Relaxed surfaces of Ir5Pt6Cu4 (P-3m1)

Miller indices refer to the conventional cell with roughly a = 2.7 Å, c = 32.7 Å. A slab's termination, or an adsorbate's site, needn't be the most stable one. Unless it was free, the lattice is the bulk crystal's, which may come from another functional.

A (0001) slab (4 Cu, 5 Ir and 6 Pt atoms), relaxed in RPBE with the first 8 atoms held:
15
Lattice="2.7637 0 0 -1.3818 2.3934 0 0 0 45.3875" pbc="T T F"
Cu 1.382 0.798 5.931
Pt 0 0 8.078
Ir 0 1.596 10.404
Ir 1.382 0.798 12.569
Pt 0 0 14.893
Cu 0 1.596 17.064
Pt 1.382 0.798 19.244
Cu 0 0 21.423
Pt 0 1.596 23.591
Ir 1.382 0.798 25.932
Ir 0 0 28.126
Ir 0 1.596 30.317
Pt 1.382 0.798 32.654
Cu 0 0 34.825
Pt 0 1.596 36.969

A (0001) slab with H added as an adsorbate (28 Cu, 1 H, 35 Ir and 42 Pt atoms), relaxed in RPBE with the first 56 atoms held:
106
Lattice="-1.3818 7.1803 0 -6.9092 2.3934 0 0 0 45.3875" pbc="T T F"
Pt -2.764 1.596 5.942
Pt -6.909 3.989 5.942
Pt -4.146 3.989 5.942
Pt -1.382 3.989 5.942
Pt -5.527 6.382 5.942
Pt -2.764 6.382 5.942
Pt -6.909 8.776 5.942
Cu 0 0 8.085
Cu -4.146 2.393 8.085
Cu -1.382 2.393 8.085
Cu -5.527 4.787 8.085
Cu -2.764 4.787 8.085
Cu -6.909 7.18 8.085
Cu -4.146 7.18 8.085
Pt -1.382 0.798 10.256
Pt -5.527 3.191 10.256
Pt -2.764 3.191 10.256
Pt -6.909 5.585 10.256
Pt -4.146 5.585 10.256
Pt -1.382 5.585 10.256
Pt -5.527 7.978 10.256
Ir -2.764 1.596 12.587
Ir -6.909 3.989 12.587
Ir -4.146 3.989 12.587
Ir -1.382 3.989 12.587
Ir -5.527 6.382 12.587
Ir -2.764 6.382 12.587
Ir -6.909 8.776 12.587
Ir 0 0 14.777
Ir -4.146 2.393 14.777
Ir -1.382 2.393 14.777
Ir -5.527 4.787 14.777
Ir -2.764 4.787 14.777
Ir -6.909 7.18 14.777
Ir -4.146 7.18 14.777
Ir -1.382 0.798 16.967
Ir -5.527 3.191 16.967
Ir -2.764 3.191 16.967
Ir -6.909 5.585 16.967
Ir -4.146 5.585 16.967
Ir -1.382 5.585 16.967
Ir -5.527 7.978 16.967
Pt -2.764 1.596 19.298
Pt -6.909 3.989 19.298
Pt -4.146 3.989 19.298
Pt -1.382 3.989 19.298
Pt -5.527 6.382 19.298
Pt -2.764 6.382 19.298
Pt -6.909 8.776 19.298
Cu 0 0 21.465
Cu -4.146 2.393 21.465
Cu -1.382 2.393 21.465
Cu -5.527 4.787 21.465
Cu -2.764 4.787 21.465
Cu -6.909 7.18 21.465
Cu -4.146 7.18 21.465
Pt -1.382 0.798 23.642
Pt -5.527 3.191 23.642
Pt -2.764 3.191 23.642
Pt -6.909 5.585 23.642
Pt -4.145 5.585 23.642
Pt -1.382 5.585 23.643
Pt -5.527 7.978 23.642
Cu -2.764 1.596 25.818
Cu -6.909 3.988 25.82
Cu -4.145 3.99 25.82
Cu -1.383 3.988 25.82
Cu -5.528 6.382 25.82
Cu -2.764 6.384 25.82
Cu -6.908 8.776 25.82
Pt 0 0 27.988
Pt -4.145 2.394 27.986
Pt -1.382 2.393 27.986
Pt -5.527 4.787 27.987
Pt -2.764 4.787 27.988
Pt -6.909 7.18 27.988
Pt -4.146 7.181 27.986
Ir -1.384 0.8 30.318
Ir -5.527 3.19 30.319
Ir -2.764 3.189 30.318
Ir -6.911 5.585 30.319
Ir -4.145 5.586 30.319
Ir -1.382 5.585 30.319
Ir -5.525 7.979 30.318
Ir -2.764 1.596 32.475
Ir -6.905 3.987 32.475
Ir -4.146 3.993 32.475
Ir -1.377 3.999 32.486
Ir -5.531 6.38 32.475
Ir -2.758 6.373 32.486
Ir -6.92 8.775 32.486
Pt -0.015 0.005 34.834
Pt -4.15 2.394 34.784
Pt -1.379 2.397 34.784
Pt -5.527 4.787 34.803
Pt -2.761 4.772 34.834
Pt -6.897 7.19 34.834
Pt -4.144 7.176 34.784
Cu -5.55 3.206 36.947
Cu -6.885 5.597 36.947
Cu -4.147 5.558 36.947
Cu -1.42 0.821 36.983
Cu -2.765 3.147 36.983
Cu -1.382 5.585 36.966
Cu -5.488 7.999 36.983
H -2.764 1.596 37.832

A (0001) slab with H added as an adsorbate (28 Cu, 1 H, 35 Ir and 42 Pt atoms), relaxed in RPBE with the first 56 atoms held:
106
Lattice="-1.3818 7.1803 0 -6.9092 2.3934 0 0 0 45.3875" pbc="T T F"
Cu -1.382 0.798 5.931
Cu -5.527 3.191 5.931
Cu -2.764 3.191 5.931
Cu -6.909 5.585 5.931
Cu -4.146 5.585 5.931
Cu -1.382 5.585 5.931
Cu -5.527 7.978 5.931
Pt 0 0 8.078
Pt -4.146 2.393 8.078
Pt -1.382 2.393 8.078
Pt -5.527 4.787 8.078
Pt -2.764 4.787 8.078
Pt -6.909 7.18 8.078
Pt -4.146 7.18 8.078
Ir -2.764 1.596 10.404
Ir -6.909 3.989 10.404
Ir -4.146 3.989 10.404
Ir -1.382 3.989 10.404
Ir -5.527 6.382 10.404
Ir -2.764 6.382 10.404
Ir -6.909 8.776 10.404
Ir -1.382 0.798 12.569
Ir -5.527 3.191 12.569
Ir -2.764 3.191 12.569
Ir -6.909 5.585 12.569
Ir -4.146 5.585 12.569
Ir -1.382 5.585 12.569
Ir -5.527 7.978 12.569
Pt 0 0 14.893
Pt -4.146 2.393 14.893
Pt -1.382 2.393 14.893
Pt -5.527 4.787 14.893
Pt -2.764 4.787 14.893
Pt -6.909 7.18 14.893
Pt -4.146 7.18 14.893
Cu -2.764 1.596 17.064
Cu -6.909 3.989 17.064
Cu -4.146 3.989 17.064
Cu -1.382 3.989 17.064
Cu -5.527 6.382 17.064
Cu -2.764 6.382 17.064
Cu -6.909 8.776 17.064
Pt -1.382 0.798 19.244
Pt -5.527 3.191 19.244
Pt -2.764 3.191 19.244
Pt -6.909 5.585 19.244
Pt -4.146 5.585 19.244
Pt -1.382 5.585 19.244
Pt -5.527 7.978 19.244
Cu 0 0 21.423
Cu -4.146 2.393 21.423
Cu -1.382 2.393 21.423
Cu -5.527 4.787 21.423
Cu -2.764 4.787 21.423
Cu -6.909 7.18 21.423
Cu -4.146 7.18 21.423
Pt -2.764 1.596 23.592
Pt -6.909 3.989 23.592
Pt -4.146 3.989 23.591
Pt -1.382 3.989 23.591
Pt -5.527 6.382 23.591
Pt -2.764 6.383 23.592
Pt -6.909 8.776 23.591
Ir -1.382 0.798 25.931
Ir -5.527 3.191 25.931
Ir -2.763 3.191 25.931
Ir -6.909 5.585 25.93
Ir -4.146 5.585 25.931
Ir -1.382 5.585 25.93
Ir -5.527 7.978 25.93
Ir 0 0 28.123
Ir -4.146 2.394 28.123
Ir -1.382 2.394 28.123
Ir -5.527 4.787 28.123
Ir -2.764 4.786 28.123
Ir -6.909 7.18 28.122
Ir -4.146 7.18 28.123
Ir -2.763 1.594 30.312
Ir -6.911 3.989 30.312
Ir -4.146 3.989 30.313
Ir -1.382 3.989 30.313
Ir -5.528 6.382 30.313
Ir -2.763 6.384 30.312
Ir -6.909 8.776 30.313
Pt -5.529 3.191 32.647
Pt -2.763 3.19 32.647
Pt -6.91 5.583 32.647
Pt -4.145 5.586 32.647
Pt -1.383 5.586 32.647
Pt -5.526 7.978 32.647
Pt -1.382 0.798 32.658
Cu -0.007 0.003 34.838
Cu -4.148 2.392 34.812
Cu -1.381 2.385 34.838
Cu -5.528 4.789 34.812
Cu -2.761 4.786 34.812
Cu -6.909 7.18 34.807
Cu -4.139 7.185 34.838
Pt -4.146 3.989 36.944
Pt -2.8 1.616 37.005
Pt -6.873 4.01 37.005
Pt -1.382 4.011 36.953
Pt -2.764 6.341 37.005
Pt -5.546 6.372 36.953
Pt -6.89 8.765 36.953
H -1.382 0.798 37.85

A (0001) slab with H added as an adsorbate (28 Cu, 1 H, 35 Ir and 42 Pt atoms), relaxed in RPBE with the first 56 atoms held:
106
Lattice="-1.3818 7.1803 0 -6.9092 2.3934 0 0 0 45.3875" pbc="T T F"
Pt -2.764 1.596 5.942
Pt -6.909 3.989 5.942
Pt -4.146 3.989 5.942
Pt -1.382 3.989 5.942
Pt -5.527 6.382 5.942
Pt -2.764 6.382 5.942
Pt -6.909 8.776 5.942
Cu 0 0 8.085
Cu -4.146 2.393 8.085
Cu -1.382 2.393 8.085
Cu -5.527 4.787 8.085
Cu -2.764 4.787 8.085
Cu -6.909 7.18 8.085
Cu -4.146 7.18 8.085
Pt -1.382 0.798 10.256
Pt -5.527 3.191 10.256
Pt -2.764 3.191 10.256
Pt -6.909 5.585 10.256
Pt -4.146 5.585 10.256
Pt -1.382 5.585 10.256
Pt -5.527 7.978 10.256
Ir -2.764 1.596 12.587
Ir -6.909 3.989 12.587
Ir -4.146 3.989 12.587
Ir -1.382 3.989 12.587
Ir -5.527 6.382 12.587
Ir -2.764 6.382 12.587
Ir -6.909 8.776 12.587
Ir 0 0 14.777
Ir -4.146 2.393 14.777
Ir -1.382 2.393 14.777
Ir -5.527 4.787 14.777
Ir -2.764 4.787 14.777
Ir -6.909 7.18 14.777
Ir -4.146 7.18 14.777
Ir -1.382 0.798 16.967
Ir -5.527 3.191 16.967
Ir -2.764 3.191 16.967
Ir -6.909 5.585 16.967
Ir -4.146 5.585 16.967
Ir -1.382 5.585 16.967
Ir -5.527 7.978 16.967
Pt -2.764 1.596 19.298
Pt -6.909 3.989 19.298
Pt -4.146 3.989 19.298
Pt -1.382 3.989 19.298
Pt -5.527 6.382 19.298
Pt -2.764 6.382 19.298
Pt -6.909 8.776 19.298
Cu 0 0 21.465
Cu -4.146 2.393 21.465
Cu -1.382 2.393 21.465
Cu -5.527 4.787 21.465
Cu -2.764 4.787 21.465
Cu -6.909 7.18 21.465
Cu -4.146 7.18 21.465
Pt -1.382 0.797 23.644
Pt -5.528 3.191 23.644
Pt -2.764 3.191 23.645
Pt -6.909 5.584 23.646
Pt -4.145 5.585 23.646
Pt -1.381 5.585 23.644
Pt -5.528 7.978 23.646
Cu -2.762 1.596 25.827
Cu -6.911 3.987 25.826
Cu -4.145 3.988 25.827
Cu -1.383 3.99 25.827
Cu -5.527 6.382 25.826
Cu -2.761 6.382 25.826
Cu -6.91 8.779 25.826
Pt 0 0 27.996
Pt -4.146 2.393 27.998
Pt -1.382 2.393 27.998
Pt -5.528 4.787 27.996
Pt -2.764 4.787 27.998
Pt -6.909 7.181 27.996
Pt -4.145 7.18 27.996
Ir -1.381 0.797 30.328
Ir -5.529 3.191 30.328
Ir -2.764 3.191 30.333
Ir -6.912 5.585 30.327
Ir -4.145 5.583 30.327
Ir -1.381 5.586 30.328
Ir -5.526 7.98 30.327
Ir -2.768 1.597 32.495
Ir -6.908 4.001 32.483
Ir -4.142 3.992 32.495
Ir -1.381 3.984 32.495
Ir -5.527 6.382 32.497
Ir -2.774 6.377 32.483
Ir -6.899 8.769 32.483
Pt 0 0 34.741
Pt -4.15 2.396 34.835
Pt -1.382 2.388 34.835
Pt -5.531 4.781 34.832
Pt -2.759 4.79 34.835
Pt -6.912 7.186 34.832
Pt -4.139 7.18 34.832
Cu -1.323 0.762 36.994
Cu -5.587 3.158 36.994
Cu -2.764 3.191 36.967
Cu -6.919 5.629 36.969
Cu -4.179 5.554 36.969
Cu -1.38 5.653 36.994
Cu -5.484 7.964 36.969
H 0 0 37.886

A (0001) slab with H added as an adsorbate (28 Cu, 1 H, 35 Ir and 42 Pt atoms), relaxed in RPBE with the first 56 atoms held:
106
Lattice="-1.3818 7.1803 0 -6.9092 2.3934 0 0 0 45.3875" pbc="T T F"
Cu -1.382 0.798 5.931
Cu -5.527 3.191 5.931
Cu -2.764 3.191 5.931
Cu -6.909 5.585 5.931
Cu -4.146 5.585 5.931
Cu -1.382 5.585 5.931
Cu -5.527 7.978 5.931
Pt 0 0 8.078
Pt -4.146 2.393 8.078
Pt -1.382 2.393 8.078
Pt -5.527 4.787 8.078
Pt -2.764 4.787 8.078
Pt -6.909 7.18 8.078
Pt -4.146 7.18 8.078
Ir -2.764 1.596 10.404
Ir -6.909 3.989 10.404
Ir -4.146 3.989 10.404
Ir -1.382 3.989 10.404
Ir -5.527 6.382 10.404
Ir -2.764 6.382 10.404
Ir -6.909 8.776 10.404
Ir -1.382 0.798 12.569
Ir -5.527 3.191 12.569
Ir -2.764 3.191 12.569
Ir -6.909 5.585 12.569
Ir -4.146 5.585 12.569
Ir -1.382 5.585 12.569
Ir -5.527 7.978 12.569
Pt 0 0 14.893
Pt -4.146 2.393 14.893
Pt -1.382 2.393 14.893
Pt -5.527 4.787 14.893
Pt -2.764 4.787 14.893
Pt -6.909 7.18 14.893
Pt -4.146 7.18 14.893
Cu -2.764 1.596 17.064
Cu -6.909 3.989 17.064
Cu -4.146 3.989 17.064
Cu -1.382 3.989 17.064
Cu -5.527 6.382 17.064
Cu -2.764 6.382 17.064
Cu -6.909 8.776 17.064
Pt -1.382 0.798 19.244
Pt -5.527 3.191 19.244
Pt -2.764 3.191 19.244
Pt -6.909 5.585 19.244
Pt -4.146 5.585 19.244
Pt -1.382 5.585 19.244
Pt -5.527 7.978 19.244
Cu 0 0 21.423
Cu -4.146 2.393 21.423
Cu -1.382 2.393 21.423
Cu -5.527 4.787 21.423
Cu -2.764 4.787 21.423
Cu -6.909 7.18 21.423
Cu -4.146 7.18 21.423
Pt -2.763 1.596 23.59
Pt -6.909 3.989 23.592
Pt -4.146 3.989 23.589
Pt -1.382 3.989 23.589
Pt -5.528 6.382 23.59
Pt -2.764 6.383 23.589
Pt -6.91 8.776 23.59
Ir -1.382 0.798 25.93
Ir -5.528 3.191 25.93
Ir -2.764 3.191 25.928
Ir -6.909 5.585 25.93
Ir -4.145 5.585 25.928
Ir -1.382 5.584 25.928
Ir -5.527 7.978 25.928
Ir -6.908 2.393 28.121
Ir -4.145 2.393 28.121
Ir -1.383 2.393 28.121
Ir -5.527 4.788 28.121
Ir -2.764 4.787 28.119
Ir -6.909 7.181 28.121
Ir -4.146 7.18 28.121
Ir -2.763 1.596 30.314
Ir -6.909 3.989 30.312
Ir -4.149 3.991 30.308
Ir -1.381 3.985 30.308
Ir -5.527 6.382 30.314
Ir -2.76 6.385 30.308
Ir -6.91 8.776 30.314
Pt -2.763 3.192 32.643
Pt -4.145 5.584 32.643
Pt -1.383 5.585 32.643
Pt -5.527 7.978 32.646
Pt -1.381 0.798 32.651
Pt -5.527 3.192 32.651
Pt -6.909 5.584 32.651
Cu -6.908 2.41 34.824
Cu -4.143 2.395 34.812
Cu -1.368 2.384 34.824
Cu -5.542 4.78 34.824
Cu -2.764 4.787 34.809
Cu -6.912 7.182 34.812
Cu -4.145 7.177 34.812
Pt -2.769 1.59 36.946
Pt -4.14 3.996 36.945
Pt -1.39 3.99 36.945
Pt -5.529 6.39 36.946
Pt -2.76 6.375 36.945
Pt -6.902 8.774 36.946
Pt -6.909 3.989 37.093
H -6.909 3.989 38.647

A (0001) slab with O2H added as an adsorbate (28 Cu, 1 H, 35 Ir, 2 O and 42 Pt atoms), relaxed in RPBE with the first 56 atoms held:
108
Lattice="-1.3818 7.1803 0 -6.9092 2.3934 0 0 0 45.3875" pbc="T T F"
Pt -2.764 1.596 5.942
Pt -6.909 3.989 5.942
Pt -4.146 3.989 5.942
Pt -1.382 3.989 5.942
Pt -5.527 6.382 5.942
Pt -2.764 6.382 5.942
Pt -6.909 8.776 5.942
Cu 0 0 8.085
Cu -4.146 2.393 8.085
Cu -1.382 2.393 8.085
Cu -5.527 4.787 8.085
Cu -2.764 4.787 8.085
Cu -6.909 7.18 8.085
Cu -4.146 7.18 8.085
Pt -1.382 0.798 10.256
Pt -5.527 3.191 10.256
Pt -2.764 3.191 10.256
Pt -6.909 5.585 10.256
Pt -4.146 5.585 10.256
Pt -1.382 5.585 10.256
Pt -5.527 7.978 10.256
Ir -2.764 1.596 12.587
Ir -6.909 3.989 12.587
Ir -4.146 3.989 12.587
Ir -1.382 3.989 12.587
Ir -5.527 6.382 12.587
Ir -2.764 6.382 12.587
Ir -6.909 8.776 12.587
Ir 0 0 14.777
Ir -4.146 2.393 14.777
Ir -1.382 2.393 14.777
Ir -5.527 4.787 14.777
Ir -2.764 4.787 14.777
Ir -6.909 7.18 14.777
Ir -4.146 7.18 14.777
Ir -1.382 0.798 16.967
Ir -5.527 3.191 16.967
Ir -2.764 3.191 16.967
Ir -6.909 5.585 16.967
Ir -4.146 5.585 16.967
Ir -1.382 5.585 16.967
Ir -5.527 7.978 16.967
Pt -2.764 1.596 19.298
Pt -6.909 3.989 19.298
Pt -4.146 3.989 19.298
Pt -1.382 3.989 19.298
Pt -5.527 6.382 19.298
Pt -2.764 6.382 19.298
Pt -6.909 8.776 19.298
Cu 0 0 21.465
Cu -4.146 2.393 21.465
Cu -1.382 2.393 21.465
Cu -5.527 4.787 21.465
Cu -2.764 4.787 21.465
Cu -6.909 7.18 21.465
Cu -4.146 7.18 21.465
Pt -1.38 0.801 23.644
Pt -5.525 3.194 23.645
Pt -2.762 3.194 23.644
Pt -6.907 5.588 23.644
Pt -4.143 5.588 23.644
Pt -1.38 5.588 23.644
Pt -5.526 7.981 23.644
Cu -2.762 1.602 25.824
Cu -6.905 3.994 25.824
Cu -4.142 3.995 25.824
Cu -1.378 3.995 25.822
Cu -5.523 6.386 25.824
Cu -2.758 6.39 25.824
Cu -6.905 8.782 25.824
Pt -6.904 2.401 27.997
Pt -4.141 2.401 27.997
Pt -1.377 2.4 27.989
Pt -5.522 4.794 27.997
Pt -2.759 4.794 27.99
Pt -6.904 7.188 27.989
Pt -4.14 7.188 27.992
Ir -1.376 0.808 30.324
Ir -5.522 3.199 30.328
Ir -2.757 3.201 30.323
Ir -6.907 5.592 30.322
Ir -4.138 5.59 30.324
Ir -1.375 5.59 30.323
Ir -5.524 7.984 30.324
Ir -2.756 1.605 32.479
Ir -6.904 3.99 32.493
Ir -4.145 4.001 32.495
Ir -1.376 3.997 32.481
Ir -5.523 6.391 32.479
Ir -2.758 6.388 32.48
Ir -6.897 8.787 32.494
Pt -6.9 2.398 34.82
Pt -4.135 2.407 34.819
Pt -1.375 2.408 34.818
Pt -5.527 4.798 34.82
Pt -2.75 4.792 34.823
Pt -6.907 7.187 34.816
Pt -4.138 7.189 34.782
Cu -1.391 0.749 36.936
Cu -4.175 5.636 36.934
Cu -5.463 7.998 36.936
Cu -2.854 3.143 36.999
Cu -5.515 3.208 36.966
Cu -6.814 5.538 36.995
Cu -1.35 5.711 36.998
O -1.375 4.002 38.147
O -1.25 3.918 39.687
H -2.045 4.428 39.935

A (0001) slab with O2H added as an adsorbate (28 Cu, 1 H, 35 Ir, 2 O and 42 Pt atoms), relaxed in RPBE with the first 56 atoms held:
108
Lattice="-1.3818 7.1803 0 -6.9092 2.3934 0 0 0 45.3875" pbc="T T F"
Pt -2.764 1.596 5.942
Pt -6.909 3.989 5.942
Pt -4.146 3.989 5.942
Pt -1.382 3.989 5.942
Pt -5.527 6.382 5.942
Pt -2.764 6.382 5.942
Pt -6.909 8.776 5.942
Cu 0 0 8.085
Cu -4.146 2.393 8.085
Cu -1.382 2.393 8.085
Cu -5.527 4.787 8.085
Cu -2.764 4.787 8.085
Cu -6.909 7.18 8.085
Cu -4.146 7.18 8.085
Pt -1.382 0.798 10.256
Pt -5.527 3.191 10.256
Pt -2.764 3.191 10.256
Pt -6.909 5.585 10.256
Pt -4.146 5.585 10.256
Pt -1.382 5.585 10.256
Pt -5.527 7.978 10.256
Ir -2.764 1.596 12.587
Ir -6.909 3.989 12.587
Ir -4.146 3.989 12.587
Ir -1.382 3.989 12.587
Ir -5.527 6.382 12.587
Ir -2.764 6.382 12.587
Ir -6.909 8.776 12.587
Ir 0 0 14.777
Ir -4.146 2.393 14.777
Ir -1.382 2.393 14.777
Ir -5.527 4.787 14.777
Ir -2.764 4.787 14.777
Ir -6.909 7.18 14.777
Ir -4.146 7.18 14.777
Ir -1.382 0.798 16.967
Ir -5.527 3.191 16.967
Ir -2.764 3.191 16.967
Ir -6.909 5.585 16.967
Ir -4.146 5.585 16.967
Ir -1.382 5.585 16.967
Ir -5.527 7.978 16.967
Pt -2.764 1.596 19.298
Pt -6.909 3.989 19.298
Pt -4.146 3.989 19.298
Pt -1.382 3.989 19.298
Pt -5.527 6.382 19.298
Pt -2.764 6.382 19.298
Pt -6.909 8.776 19.298
Cu 0 0 21.465
Cu -4.146 2.393 21.465
Cu -1.382 2.393 21.465
Cu -5.527 4.787 21.465
Cu -2.764 4.787 21.465
Cu -6.909 7.18 21.465
Cu -4.146 7.18 21.465
Pt -1.382 0.796 23.643
Pt -5.528 3.19 23.642
Pt -2.764 3.19 23.643
Pt -6.91 5.583 23.643
Pt -4.146 5.583 23.644
Pt -1.382 5.583 23.643
Pt -5.527 7.977 23.643
Cu -2.763 1.59 25.822
Cu -6.907 3.988 25.822
Cu -4.146 3.986 25.822
Cu -1.384 3.987 25.822
Cu -5.527 6.38 25.823
Cu -2.765 6.381 25.823
Cu -6.911 8.774 25.821
Pt -4.146 2.391 27.987
Pt -1.383 2.39 27.99
Pt -5.527 4.783 27.995
Pt -2.763 4.785 27.994
Pt -6.91 7.176 27.987
Pt -4.146 7.177 27.995
Pt -1.382 7.178 27.99
Ir -1.38 0.792 30.321
Ir -5.526 3.185 30.325
Ir -2.767 3.186 30.321
Ir -6.907 5.583 30.322
Ir -4.146 5.58 30.324
Ir -1.381 5.584 30.322
Ir -5.53 7.978 30.317
Ir -2.767 1.592 32.476
Ir -6.911 3.982 32.483
Ir -4.139 3.985 32.492
Ir -1.38 3.984 32.475
Ir -5.528 6.37 32.489
Ir -2.766 6.382 32.49
Ir -6.91 8.77 32.487
Pt -4.156 2.38 34.845
Pt -1.383 2.381 34.779
Pt -5.526 4.771 34.816
Pt -2.764 4.776 34.799
Pt -6.909 7.18 34.81
Pt -4.146 7.175 34.792
Pt -8.28 9.56 34.85
Cu -1.417 0.828 36.94
Cu -2.723 3.179 36.941
Cu -6.96 5.563 36.919
Cu -4.099 5.622 36.947
Cu -5.51 3.429 37.035
Cu -1.481 5.477 36.977
Cu -5.424 7.851 36.974
O -6.882 8.372 38.553
O -5.467 2.715 38.798
H -6.868 8.032 39.471
